Relaxed structures: P3121 AlPO4(0001) on Pnma LaBO3(100)

2 cells of AlPO4(0001) on 1 of LaBO3(100), with [2-1-10] along [010]; the film is strained by +4.4% and −2.8% in the plane and −0.8% along its normal. The learned potential PET-MAD placed the film on the substrate, for up to three pairs of terminations. DFT then relaxed up to 6 Å on each side of the interface, with the rest of the substrate held and the rest of the film rigid, and the same atoms of each slab alone.

The interface (12 Al, 14 B, 14 La, 90 O and 12 P atoms), relaxed in r2SCAN+rVV10:
142
Lattice="5.1083 0 0 0 8.2355 0 0 0 56" pbc="T T F"
O 1.281 0.693 7.533
B 1.278 2.047 7.504
O 0.103 2.777 7.622
O 2.453 2.778 7.63
La 3.827 0.894 8.338
La 1.278 4.703 8.496
O 2.645 6.813 9.231
O 5.024 6.809 9.234
O 3.832 4.757 9.303
B 3.833 6.138 9.296
B 1.276 2.144 10.332
O 0.087 1.466 10.36
O 2.465 1.466 10.365
O 1.278 3.523 10.463
La 1.278 7.559 11.171
La 3.831 3.436 11.342
O 3.833 7.643 12.141
O 2.646 5.583 12.205
O 5.015 5.58 12.205
B 3.831 6.281 12.227
B 1.277 1.966 13.212
O 0.091 2.663 13.236
O 2.463 2.663 13.236
O 1.277 0.598 13.297
La 1.277 4.814 14.136
La 3.831 0.696 14.216
O 3.831 4.716 15.055
B 3.831 6.084 15.14
O 2.645 6.781 15.117
O 5.018 6.781 15.117
O 0.091 1.454 16.139
O 2.463 1.454 16.139
B 1.277 2.151 16.115
O 1.277 3.519 16.2
La 1.277 7.539 17.039
La 3.831 3.421 17.119
O 2.645 5.572 18.02
O 5.018 5.572 18.02
B 3.831 6.269 18.043
O 3.831 7.637 17.958
B 1.277 1.966 19.018
O 0.091 2.663 19.041
O 2.463 2.663 19.041
O 1.277 0.598 19.103
La 1.277 4.814 19.943
La 3.831 0.696 20.022
O 3.831 4.716 20.861
B 3.831 6.084 20.946
O 2.645 6.781 20.923
O 5.018 6.781 20.923
B 1.276 2.113 21.928
O 0.092 1.417 21.964
O 2.463 1.421 21.968
O 1.274 3.482 21.978
La 3.829 3.426 22.893
La 1.279 7.49 22.885
O 2.646 5.534 23.806
O 5.032 5.546 23.827
B 3.834 6.218 23.895
O 3.83 7.594 23.88
B 1.266 1.933 24.824
O 0.085 2.63 24.791
O 2.449 2.631 24.803
O 1.265 0.58 24.995
La 3.823 0.796 25.803
La 1.284 4.647 25.798
O 3.845 4.862 26.452
B 3.81 6.148 26.783
O 2.586 6.871 26.764
O 4.992 6.909 26.936
O 1.228 2.86 27.599
O 3.875 1.016 28.123
Al 1.297 6.87 28.092
O 1.304 5.155 28.395
P 1.128 3.679 28.87
P 3.866 0.161 29.345
O 2.647 7.344 29.295
O 4.87 3.595 29.536
O 0.203 7.735 29.512
O 2.188 3.356 29.915
O 3.363 0.835 30.613
Al 3.665 3.716 30.763
Al 1.73 8.191 30.821
O 3.455 5.33 31.448
O 0.85 1.305 31.461
O 1.721 6.974 32.068
O 4.188 2.898 32.214
P 5.081 1.736 32.635
P 2.578 5.816 32.606
O 4.202 0.579 33.097
O 1.648 4.697 33.097
O 0.882 2.16 33.792
O 3.436 6.278 33.792
Al 1.553 3.611 34.459
Al 4.107 7.729 34.459
O 3.151 3.423 35.132
O 0.597 7.541 35.132
O 2.962 0.06 35.654
O 0.408 4.177 35.654
P 4.105 3.959 36.203
P 1.551 8.077 36.203
O 1.044 1.183 36.727
O 3.599 5.301 36.727
O 4.114 2.963 37.362
O 1.56 7.081 37.362
Al 0.013 1.72 38.024
Al 2.568 5.838 38.024
O 4.119 0.456 38.66
O 1.564 4.574 38.66
O 0.991 2.269 39.358
O 3.545 6.386 39.358
P 1.54 3.61 39.845
P 4.094 7.728 39.845
O 2.956 3.424 40.387
O 0.402 7.542 40.387
O 3.158 0.049 40.919
O 0.604 4.166 40.919
Al 4.111 3.955 41.59
Al 1.557 8.072 41.59
O 0.923 1.297 42.276
O 3.477 5.415 42.276
O 4.201 2.834 42.922
O 1.647 6.952 42.922
P 2.602 5.89 43.425
P 0.053 1.758 43.454
O 1.758 4.747 43.954
O 4.329 0.658 44.12
O 1.001 2.283 44.533
O 3.501 6.403 44.537
Al 1.63 3.694 45.307
Al 4.151 7.699 45.449
O 3.276 3.366 46.004
O 0.706 7.494 46.059
O 0.466 4.338 46.425
O 2.934 0.545 46.54
P 4.157 4.429 47.014
O 0.513 1.451 47.087
Al 3.939 1.97 47.129
O 3.597 5.783 47.096
P 1.366 0.128 47.154
O 4.052 3.411 48.191
O 1.592 7.852 48.496

The strained slab of P3121 AlPO4(0001) alone (12 Al, 48 O and 12 P atoms), relaxed in r2SCAN+rVV10:
72
Lattice="5.1083 0 0 0 8.2355 0 0 0 34.56" pbc="T T F"
O 2.993 0.167 6.761
O 1.374 4.585 7.179
O 4.038 6.442 8.017
P 3.136 7.707 8.019
O 0.721 2.185 8.089
Al 0.531 5.835 8.091
P 1.38 3.472 8.279
O 1.624 7.131 8.61
O 2.767 3.428 8.934
O 0.428 4.438 9.317
O 3.388 0.236 9.367
Al 3.997 3.894 10.042
Al 1.845 8.142 10.152
O 0.952 1.222 10.799
O 3.451 5.375 10.787
O 4.263 2.811 11.377
O 1.697 6.986 11.452
P 0.028 1.686 11.921
P 2.563 5.821 11.939
O 4.205 0.571 12.411
O 1.651 4.689 12.411
O 0.885 2.152 13.106
O 3.439 6.27 13.106
Al 1.556 3.603 13.772
Al 4.11 7.721 13.772
O 3.154 3.415 14.446
O 0.6 7.533 14.446
O 2.965 0.051 14.968
O 0.411 4.169 14.968
P 4.108 3.951 15.516
P 1.554 8.069 15.516
O 1.047 1.175 16.04
O 3.601 5.293 16.04
O 4.117 2.955 16.675
O 1.563 7.073 16.675
Al 0.016 1.712 17.338
Al 2.57 5.83 17.338
O 4.121 0.448 17.974
O 1.567 4.566 17.974
O 0.994 2.261 18.672
O 3.548 6.378 18.672
P 1.542 3.602 19.159
P 4.096 7.72 19.159
O 2.959 3.416 19.7
O 0.405 7.534 19.7
O 3.161 0.041 20.233
O 0.606 4.158 20.233
Al 4.114 3.946 20.903
Al 1.56 8.064 20.903
O 0.925 1.289 21.589
O 3.48 5.407 21.589
O 4.204 2.826 22.236
O 1.649 6.944 22.236
P 2.605 5.882 22.738
P 0.056 1.75 22.768
O 1.76 4.739 23.267
O 4.332 0.65 23.434
O 1.004 2.275 23.846
O 3.503 6.395 23.85
Al 1.632 3.686 24.621
Al 4.154 7.691 24.763
O 3.279 3.358 25.317
O 0.708 7.486 25.372
O 0.468 4.33 25.739
O 2.937 0.537 25.853
P 4.16 4.421 26.327
O 0.516 1.443 26.401
Al 3.942 1.962 26.442
O 3.6 5.775 26.409
P 1.369 0.12 26.468
O 4.055 3.403 27.504
O 1.595 7.844 27.809
